Relaxed structures from a DFT study of As on N's site at the threading mixed (a+c) dislocation in GaN (P63mc)

They can include metastable forms and reference structures, such as a clean host or a free molecule. Learned potentials proposed many of the starting structures, and made any amorphous part.

The defect in the dipole's cell (AsGa336N335), relaxed in r2SCAN:
672
Lattice="19.2073 -19.3712 2.4399 18.9034 19.3712 -3.2153 0 0 10.3674" pbc="T T T"
N 16.944 12.001 -1.869
N 20.163 12.022 -1.766
N 23.342 12.032 -1.8
N 15.472 14.85 -1.816
N 18.719 14.784 -1.661
Ga 13.662 10.17 -1.552
N 21.92 14.773 -1.639
Ga 28.048 7.447 -1.506
Ga 26.47 10.167 -1.365
N 20.628 17.543 -1.435
N 17.45 17.582 -1.447
Ga 16.87 10.124 -1.272
Ga 23.328 10.176 -1.262
Ga 15.328 12.955 -1.321
Ga 21.757 7.344 -1.171
Ga 24.923 7.418 -1.19
Ga 20.079 10.153 -1.235
Ga 24.951 12.929 -1.184
Ga 26.623 4.712 -1.125
Ga 18.535 7.344 -1.131
Ga 18.559 12.915 -1.128
Ga 21.773 12.919 -1.084
Ga 17.145 15.711 -1.005
Ga 20.33 4.593 -0.909
Ga 23.517 4.626 -0.936
Ga 20.356 15.68 -0.942
Ga 28.591 2.089 -0.791
Ga 25.466 1.899 -0.692
Ga 19.082 18.457 -0.716
Ga 35.334 0.984 -0.632
Ga 32.202 1.27 -0.618
Ga 19.142 1.807 -0.621
Ga 22.305 1.852 -0.63
Ga 30.314 -0.507 -0.486
N 32.567 4.786 -0.375
Ga 21.062 -0.938 -0.291
Ga 24.224 -0.898 -0.318
Ga 27.366 -0.815 -0.331
N 7.078 4.642 -0.281
Ga 12.853 0.539 -0.126
Ga 34.17 3.79 -0.117
N 10.351 4.576 -0.113
N 8.858 7.397 -0.064
Ga 26.215 -3.636 0.027
Ga 9.885 0.845 0.03
Ga 3.567 0.923 0.049
Ga 6.733 0.916 0.038
N 31.304 -4.389 0.115
N 10.513 10.21 0.097
Ga 29.488 -3.552 0.244
N 12.113 7.326 0.219
Ga 16.796 -3.805 0.319
Ga 5.443 3.697 0.262
Ga 8.653 3.665 0.33
N 29.555 4.795 0.269
N 13.713 4.408 0.401
N 27.983 7.468 0.434
N 13.705 10.186 0.419
Ga 7.208 6.469 0.453
Ga 11.925 3.576 0.557
Ga 10.424 6.413 0.639
N 15.323 7.284 0.591
N 26.426 10.188 0.576
N 15.359 12.978 0.646
Ga 31.266 -6.285 0.723
N 12.208 -4.769 0.727
Ga 31.192 4.077 0.714
N 16.893 10.131 0.69
N 20.061 10.165 0.704
N 23.327 10.194 0.67
Ga 15.402 -6.59 0.836
N 26.596 4.686 0.818
N 18.565 7.332 0.834
N 21.76 7.312 0.767
N 24.891 7.418 0.757
N 18.556 12.931 0.829
N 24.909 12.957 0.762
N 10.649 -7.434 0.885
N 17.127 4.501 0.928
Ga 29.61 6.602 0.885
Ga 12.068 9.207 0.864
N 21.748 12.926 0.872
N 33.481 -1.649 0.994
N 20.36 4.559 1.048
N 23.528 4.6 1.012
Ga 13.668 6.288 1.017
N 17.121 15.739 0.955
N 20.322 15.708 1.014
Ga 13.85 -9.27 1.074
Ga 21.713 9.225 1.114
Ga 28.035 9.273 1.06
Ga 13.68 12.063 1.068
N 7.557 -7.383 1.235
Ga 13.851 -4.063 1.188
Ga 33.122 -3.528 1.242
N 28.648 2.006 1.159
Ga 15.256 9.177 1.186
N 19.041 18.498 1.237
Ga 12.282 -6.582 1.336
N 9.23 -4.661 1.266
N 35.355 1.036 1.327
N 32.235 1.345 1.321
N 19.171 1.761 1.336
N 22.337 1.815 1.327
N 25.502 1.858 1.264
Ga 26.505 6.53 1.32
Ga 24.886 9.26 1.332
Ga 16.916 11.991 1.347
N 30.295 -0.53 1.439
N 16.017 1.63 1.355
Ga 28.197 3.834 1.409
Ga 16.948 6.398 1.408
Ga 18.497 9.212 1.392
Ga 23.351 11.993 1.426
Ga 15.438 14.808 1.395
Ga 10.704 -9.238 1.502
N 6.165 -4.594 1.493
Ga 20.197 6.438 1.54
Ga 23.364 6.464 1.507
Ga 20.14 11.977 1.455
N 11.204 -1.983 1.563
N 24.249 -0.937 1.637
N 27.381 -0.863 1.618
Ga 15.607 3.503 1.589
Ga 18.693 14.76 1.556
Ga 21.901 14.75 1.593
N 8.061 -1.841 1.681
N 14.766 -1.369 1.706
N 17.907 -1.072 1.724
N 21.086 -0.98 1.665
Ga 35.139 -0.847 1.738
Ga 18.806 3.634 1.743
Ga 25.145 3.718 1.68
Ga 9.172 -6.5 1.779
Ga 10.836 -3.821 1.849
N 4.896 -1.825 1.756
N 12.836 0.57 1.804
Ga 21.999 3.68 1.768
N 34.144 3.87 1.816
Ga 17.425 17.545 1.777
Ga 20.6 17.517 1.792
N 23.036 -3.721 1.948
Ga 32.114 -0.577 1.881
N 19.878 -3.76 2.023
N 26.244 -3.679 1.988
N 3.593 0.947 2.004
N 6.757 0.943 1.992
N 9.899 0.886 1.981
Ga 23.976 0.938 2.048
Ga 27.163 1.025 1.989
Ga 30.358 1.475 2.027
N 23.069 -14.724 2.123
Ga 7.773 -3.7 2.131
Ga 17.672 0.815 2.106
Ga 20.809 0.895 2.08
Ga 33.847 2.018 2.126
N 19.9 -14.719 2.191
N 21.625 -6.493 2.191
N 24.816 -6.462 2.173
Ga 4.63 -3.685 2.25
N 29.515 -3.563 2.193
N 5.468 3.721 2.22
N 21.631 -11.981 2.271
N 24.827 -11.969 2.252
N 23.269 -9.227 2.262
N 26.483 -9.198 2.32
N 28.053 -6.398 2.324
N 16.775 -3.889 2.256
Ga 14.657 0.574 2.251
N 8.684 3.7 2.293
N 16.783 -14.653 2.385
N 18.476 -11.968 2.433
N 20.096 -9.249 2.361
N 18.477 -6.543 2.375
Ga 19.558 -1.895 2.442
Ga 22.722 -1.85 2.387
Ga 25.888 -1.797 2.383
Ga 29.056 -1.668 2.36
Ga 12.881 -1.399 2.406
Ga 9.709 -0.999 2.383
Ga 6.521 -0.927 2.448
N 7.23 6.488 2.413
Ga 19.606 -18.446 2.522
Ga 16.392 -2.043 2.535
Ga 3.346 -0.919 2.485
N 11.959 3.598 2.516
N 31.071 3.755 2.529
N 16.942 -9.258 2.621
N 10.458 6.43 2.605
Ga 21.476 -15.682 2.723
N 31.33 -6.287 2.7
Ga 21.495 -4.629 2.692
Ga 24.672 -4.588 2.67
Ga 11.566 1.701 2.714
Ga 2.044 1.849 2.731
Ga 8.386 1.819 2.724
Ga 5.212 1.852 2.709
Ga 18.337 -15.673 2.837
N 15.337 -11.935 2.754
Ga 23.239 -7.374 2.846
N 15.345 -6.563 2.774
Ga 27.928 -4.497 2.798
N 29.554 6.534 2.823
N 12.093 9.199 2.835
Ga 20.064 -12.919 2.942
Ga 23.223 -12.908 2.853
Ga 21.698 -10.155 2.939
Ga 24.873 -10.127 2.912
Ga 26.441 -7.328 2.901
Ga 18.392 -4.69 2.86
Ga 7.098 4.614 2.941
Ga 32.675 4.685 2.872
Ga 28.078 -10.113 3.035
N 13.794 -9.24 3.013
Ga 20.091 -7.414 2.953
N 13.734 -3.78 3.006
N 13.723 6.296 2.994
N 28.02 9.239 2.997
N 13.697 12.074 3.042
Ga 18.556 -10.164 3.12
Ga 29.671 -7.27 3.137
Ga 10.357 4.532 3.1
Ga 16.941 -12.884 3.179
N 12.205 -11.895 3.203
Ga 16.972 -7.443 3.237
N 33.105 -3.524 3.195
Ga 8.846 7.38 3.153
N 15.252 9.17 3.155
N 12.223 -6.525 3.275
Ga 15.322 -4.725 3.332
Ga 31.345 -4.415 3.347
N 28.104 3.739 3.347
N 26.457 6.484 3.262
N 24.946 9.244 3.282
Ga 10.473 10.198 3.309
N 16.922 12.012 3.315
Ga 15.419 -10.144 3.45
N 10.649 -9.204 3.441
N 16.965 6.373 3.372
Ga 12.07 7.3 3.428
N 18.413 9.206 3.36
As 21.695 9.207 3.379
N 20.107 12.069 3.419
N 23.393 12.083 3.382
N 15.465 14.858 3.368
N 15.528 3.513 3.524
Ga 29.706 4.741 3.513
N 20.134 6.323 3.506
N 23.384 6.35 3.468
N 18.705 14.82 3.517
N 21.918 14.778 3.546
Ga 13.833 -12.802 3.598
N 25.099 3.638 3.627
Ga 13.747 4.415 3.637
Ga 13.64 10.172 3.629
Ga 13.846 -7.446 3.673
N 9.117 -6.457 3.722
N 35.104 -0.806 3.689
N 18.735 3.566 3.7
N 21.947 3.619 3.726
Ga 28.052 7.445 3.677
N 20.627 17.548 3.749
N 17.445 17.597 3.736
N 10.743 -3.737 3.784
N 32.082 -0.561 3.817
Ga 15.281 7.288 3.8
Ga 26.53 10.172 3.807
Ga 12.276 -10.108 3.871
N 27.099 0.96 3.949
Ga 16.806 10.13 3.902
Ga 15.311 12.964 3.862
Ga 12.357 -4.725 3.973
N 20.751 0.837 4.034
N 23.913 0.878 4.005
N 30.292 1.358 3.966
Ga 18.541 7.347 4.035
Ga 24.913 7.422 3.974
Ga 18.521 12.968 4.049
Ga 24.987 12.976 3.994
Ga 10.718 -7.413 4.128
N 7.709 -3.652 4.075
N 17.613 0.76 4.055
N 33.84 2.099 4.074
Ga 17.073 4.545 4.139
Ga 26.626 4.71 4.057
Ga 19.855 10.278 4.128
Ga 23.538 10.301 4.089
Ga 21.771 12.915 4.082
N 4.579 -3.649 4.202
Ga 33.463 -1.72 4.215
N 14.618 0.544 4.184
Ga 23.542 4.573 4.247
Ga 21.765 7.101 4.199
Ga 17.133 15.731 4.181
Ga 20.354 15.686 4.242
N 22.669 -1.903 4.341
N 25.839 -1.855 4.338
N 28.982 -1.762 4.315
N 12.826 -1.327 4.341
N 9.651 -0.948 4.343
Ga 20.303 4.53 4.272
N 19.505 -1.953 4.397
N 3.296 -0.879 4.439
N 6.464 -0.881 4.404
Ga 28.593 2.087 4.392
N 19.629 -18.415 4.478
Ga 7.588 -7.379 4.475
Ga 9.261 -4.685 4.509
N 16.386 -2.126 4.485
Ga 25.473 1.886 4.493
Ga 19.08 18.462 4.467
N 21.445 -4.671 4.644
N 24.644 -4.623 4.629
Ga 35.334 0.982 4.551
Ga 32.203 1.269 4.565
Ga 15.99 1.702 4.577
Ga 19.132 1.785 4.566
Ga 22.303 1.835 4.557
N 21.494 -15.659 4.676
Ga 6.159 -4.61 4.723
Ga 30.315 -0.508 4.698
N 11.503 1.784 4.672
N 1.996 1.89 4.684
N 5.168 1.892 4.664
N 8.346 1.867 4.68
N 18.344 -15.64 4.786
N 23.232 -12.892 4.807
N 23.219 -7.39 4.8
N 18.315 -4.748 4.805
N 27.918 -4.547 4.768
Ga 11.152 -2.07 4.795
N 32.566 4.785 4.808
N 20.057 -12.902 4.891
N 21.684 -10.153 4.89
N 24.878 -10.124 4.869
N 20.047 -7.434 4.9
N 26.444 -7.344 4.864
Ga 8.03 -1.876 4.906
Ga 14.735 -1.289 4.942
Ga 17.882 -1.016 4.948
Ga 21.06 -0.945 4.893
Ga 24.224 -0.903 4.867
Ga 27.368 -0.819 4.853
N 7.078 4.641 4.903
N 28.099 -10.113 5.001
Ga 4.866 -1.85 4.985
N 16.913 -12.861 5.12
N 18.522 -10.164 5.064
N 29.705 -7.287 5.11
Ga 12.852 0.538 5.058
Ga 34.169 3.789 5.067
N 10.351 4.575 5.071
N 8.857 7.397 5.12
Ga 18.093 -17.502 5.241
N 16.905 -7.474 5.18
Ga 23.012 -3.687 5.175
Ga 26.214 -3.637 5.21
Ga 9.884 0.844 5.213
Ga 3.567 0.922 5.232
Ga 6.732 0.915 5.221
N 15.205 -4.817 5.269
N 31.301 -4.386 5.297
Ga 19.864 -3.722 5.256
N 10.513 10.21 5.281
Ga 19.954 -14.755 5.426
Ga 23.105 -14.751 5.352
N 15.367 -10.162 5.39
Ga 21.625 -6.467 5.424
Ga 24.799 -6.434 5.4
Ga 29.486 -3.55 5.427
Ga 5.443 3.696 5.446
N 12.112 7.326 5.402
N 13.768 -12.844 5.537
Ga 21.661 -11.992 5.504
Ga 24.837 -11.978 5.478
Ga 23.275 -9.218 5.492
Ga 26.468 -9.192 5.542
Ga 28.016 -6.377 5.543
Ga 16.796 -3.808 5.504
Ga 8.653 3.665 5.514
N 29.556 4.796 5.453
Ga 16.859 -14.706 5.626
Ga 20.123 -9.242 5.598
N 13.774 -7.48 5.612
Ga 18.499 -6.516 5.616
N 13.712 4.409 5.585
Ga 7.208 6.469 5.637
N 27.987 7.471 5.618
N 13.703 10.188 5.603
Ga 18.529 -11.988 5.672
Ga 11.925 3.576 5.741
N 12.224 -10.139 5.809
Ga 10.424 6.413 5.823
N 15.319 7.286 5.774
N 26.431 10.19 5.754
N 15.358 12.98 5.831
Ga 16.991 -9.269 5.863
Ga 31.259 -6.281 5.905
N 12.212 -4.766 5.911
Ga 31.192 4.076 5.899
N 24.895 7.414 5.921
N 16.885 10.133 5.871
N 24.916 12.969 5.943
Ga 15.405 -11.973 5.996
Ga 15.405 -6.59 6.019
N 26.596 4.684 6
N 18.557 7.328 5.999
Ga 12.068 9.207 6.05
N 23.333 10.201 6.019
N 18.549 12.944 6.009
N 21.749 12.939 6.036
N 10.659 -7.432 6.068
N 17.125 4.499 6.111
Ga 29.612 6.602 6.069
N 21.76 7.313 6.124
N 20.054 10.172 6.061
N 17.119 15.745 6.141
N 33.479 -1.644 6.179
N 20.354 4.548 6.229
N 23.532 4.59 6.196
Ga 13.665 6.288 6.2
Ga 28.038 9.275 6.249
N 20.319 15.713 6.199
Ga 13.858 -9.27 6.257
N 28.648 2.006 6.343
Ga 13.68 12.063 6.254
Ga 12.279 -11.934 6.445
N 7.577 -7.372 6.419
N 9.236 -4.654 6.449
Ga 13.855 -4.059 6.372
Ga 33.115 -3.523 6.425
Ga 15.252 9.177 6.375
N 19.04 18.501 6.421
Ga 12.29 -6.578 6.519
N 35.353 1.043 6.51
N 32.233 1.348 6.504
N 16.016 1.63 6.538
N 19.168 1.757 6.523
N 22.335 1.813 6.513
N 25.503 1.856 6.452
Ga 26.509 6.529 6.495
Ga 24.919 9.239 6.538
Ga 16.917 11.992 6.531
N 30.294 -0.528 6.622
Ga 28.198 3.834 6.592
Ga 16.942 6.396 6.585
Ga 18.462 9.19 6.601
Ga 21.713 9.226 6.58
Ga 23.352 12.037 6.633
Ga 15.437 14.809 6.58
Ga 10.727 -9.236 6.684
N 6.179 -4.561 6.671
N 11.206 -1.979 6.746
Ga 20.157 6.415 6.741
Ga 23.403 6.446 6.715
Ga 20.143 12.024 6.66
Ga 18.689 14.767 6.745
N 21.085 -0.982 6.849
N 24.249 -0.938 6.821
N 27.381 -0.863 6.802
Ga 15.605 3.502 6.773
Ga 21.901 14.759 6.771
N 4.894 -1.82 6.94
N 8.065 -1.831 6.864
N 14.765 -1.37 6.889
N 17.905 -1.073 6.909
Ga 35.135 -0.838 6.923
Ga 18.802 3.628 6.933
Ga 25.148 3.714 6.87
Ga 9.188 -6.491 6.963
Ga 10.842 -3.817 7.033
N 12.837 0.571 6.988
Ga 21.998 3.678 6.953
N 34.142 3.874 7
Ga 17.424 17.548 6.962
Ga 20.599 17.521 6.977
N 23.036 -3.721 7.132
Ga 32.112 -0.574 7.066
N 18.045 -17.453 7.194
N 19.877 -3.761 7.207
N 26.244 -3.679 7.172
N 3.593 0.95 7.187
N 6.757 0.946 7.176
N 9.901 0.89 7.165
Ga 23.975 0.937 7.233
Ga 27.163 1.024 7.174
Ga 30.357 1.475 7.211
N 23.069 -14.724 7.306
Ga 7.784 -3.685 7.316
Ga 17.67 0.812 7.292
Ga 20.809 0.893 7.265
Ga 33.845 2.022 7.31
N 19.9 -14.72 7.374
N 24.827 -11.969 7.436
N 23.269 -9.227 7.446
N 21.625 -6.493 7.375
N 24.816 -6.463 7.357
N 16.774 -3.89 7.44
Ga 4.63 -3.679 7.433
N 29.514 -3.562 7.376
Ga 14.657 0.574 7.435
N 5.468 3.723 7.403
N 21.631 -11.981 7.454
N 20.095 -9.25 7.545
N 26.483 -9.198 7.504
N 28.053 -6.398 7.508
Ga 29.055 -1.668 7.544
N 8.684 3.701 7.477
N 16.783 -14.653 7.568
N 18.476 -11.969 7.617
N 18.477 -6.544 7.559
Ga 19.558 -1.896 7.626
Ga 22.721 -1.85 7.571
Ga 25.887 -1.797 7.567
Ga 12.881 -1.397 7.59
Ga 9.712 -0.994 7.568
Ga 6.521 -0.923 7.632
N 7.231 6.489 7.597
Ga 19.606 -18.448 7.706
Ga 16.391 -2.045 7.719
Ga 3.345 -0.915 7.669
N 11.959 3.599 7.7
N 31.069 3.759 7.715
N 16.941 -9.259 7.805
N 10.46 6.431 7.789
Ga 21.476 -15.683 7.907
N 15.337 -11.936 7.938
N 31.33 -6.286 7.884
Ga 21.495 -4.63 7.876
Ga 24.672 -4.588 7.854
Ga 11.567 1.703 7.898
Ga 8.386 1.821 7.907
Ga 2.044 1.852 7.915
Ga 5.212 1.854 7.893
Ga 18.337 -15.674 8.021
Ga 23.223 -12.908 8.037
Ga 23.239 -7.374 8.03
N 15.345 -6.564 7.958
Ga 18.391 -4.69 8.045
Ga 27.929 -4.497 7.982
N 29.55 6.537 8.007
N 12.106 9.199 8.022
Ga 20.064 -12.919 8.126
Ga 21.698 -10.156 8.123
Ga 24.873 -10.127 8.096
Ga 20.091 -7.414 8.137
Ga 26.441 -7.328 8.085
Ga 7.098 4.615 8.125
Ga 32.673 4.687 8.057
Ga 28.078 -10.113 8.22
N 13.794 -9.239 8.197
N 13.735 -3.78 8.191
N 13.727 6.297 8.178
N 27.984 9.243 8.188
N 13.707 12.071 8.227
Ga 18.556 -10.165 8.304
Ga 29.672 -7.27 8.322
Ga 10.357 4.533 8.284
Ga 8.847 7.38 8.337
N 15.288 9.173 8.346
Ga 16.941 -12.884 8.363
N 12.206 -11.894 8.386
Ga 16.972 -7.444 8.422
N 33.104 -3.522 8.379
N 26.454 6.484 8.442
N 12.223 -6.524 8.459
Ga 15.322 -4.727 8.516
Ga 31.346 -4.417 8.533
N 28.1 3.74 8.531
N 18.486 9.181 8.545
N 24.885 9.219 8.47
Ga 10.48 10.197 8.493
Ga 15.419 -10.144 8.634
N 10.651 -9.202 8.626
N 16.968 6.374 8.553
N 23.368 6.422 8.648
Ga 12.074 7.3 8.613
N 21.708 9.214 8.559
N 15.534 3.514 8.708
Ga 29.702 4.743 8.697
N 20.149 6.399 8.682
Ga 13.833 -12.802 8.781
N 25.079 3.665 8.815
Ga 13.752 4.417 8.822
Ga 13.845 -7.446 8.857
N 9.117 -6.456 8.906
N 35.103 -0.803 8.875
N 18.76 3.603 8.889
N 21.947 3.643 8.906
N 10.744 -3.735 8.968
N 32.082 -0.56 9.001
Ga 15.287 7.29 8.985
Ga 12.276 -10.108 9.057
N 27.094 0.966 9.133
N 30.29 1.36 9.15
Ga 12.357 -4.725 9.157
N 17.622 0.774 9.239
N 20.755 0.847 9.217
N 23.911 0.885 9.187
Ga 10.718 -7.413 9.314
N 7.712 -3.647 9.262
N 33.839 2.1 9.258
Ga 17.078 4.549 9.324
N 4.582 -3.645 9.385
Ga 33.462 -1.72 9.399
N 14.62 0.545 9.368
N 22.67 -1.9 9.525
N 25.838 -1.853 9.521
N 28.98 -1.76 9.499
N 12.828 -1.325 9.526
N 9.652 -0.946 9.527
N 19.507 -1.948 9.58
N 3.296 -0.877 9.624
N 6.465 -0.879 9.588
N 19.628 -18.412 9.661
Ga 7.588 -7.379 9.66
Ga 9.262 -4.684 9.693
N 16.39 -2.121 9.669
N 21.446 -4.669 9.828
N 24.644 -4.622 9.813
Ga 15.991 1.705 9.761
N 5.168 1.893 9.848
N 21.494 -15.657 9.86
Ga 6.162 -4.604 9.914
N 11.504 1.785 9.856
N 1.996 1.891 9.868
N 8.347 1.868 9.864
N 18.343 -15.637 9.97
N 23.232 -12.89 9.991
N 23.22 -7.389 9.984
N 26.446 -7.343 10.048
N 18.316 -4.746 9.989
N 27.92 -4.547 9.952
Ga 11.153 -2.069 9.98
N 20.057 -12.901 10.075
N 21.684 -10.152 10.074
N 24.879 -10.123 10.053
N 20.047 -7.433 10.084
Ga 8.031 -1.874 10.092
Ga 14.737 -1.288 10.126
Ga 17.886 -1.008 10.131
N 18.52 -10.163 10.248
N 28.104 -10.113 10.185
Ga 4.867 -1.847 10.168
N 16.912 -12.859 10.304
N 29.709 -7.288 10.295
Ga 18.091 -17.5 10.425
N 16.904 -7.473 10.364
Ga 19.865 -3.719 10.44
Ga 23.012 -3.685 10.359
Ga 23.105 -14.75 10.536
N 15.205 -4.817 10.453
Ga 19.953 -14.754 10.609
N 15.363 -10.16 10.575
Ga 21.625 -6.466 10.608
Ga 24.8 -6.434 10.583
N 13.766 -12.842 10.721
Ga 21.661 -11.991 10.688
Ga 24.837 -11.978 10.662
Ga 23.276 -9.217 10.676
Ga 26.471 -9.192 10.726
Ga 28.019 -6.378 10.727
Ga 16.858 -14.704 10.81
Ga 20.122 -9.241 10.782
N 13.77 -7.48 10.797
Ga 18.499 -6.514 10.8
Ga 18.528 -11.987 10.856
N 12.211 -10.137 10.995
Ga 16.989 -9.269 11.047
Ga 15.403 -11.972 11.18
Ga 12.276 -11.933 11.63
N 18.044 -17.452 12.378
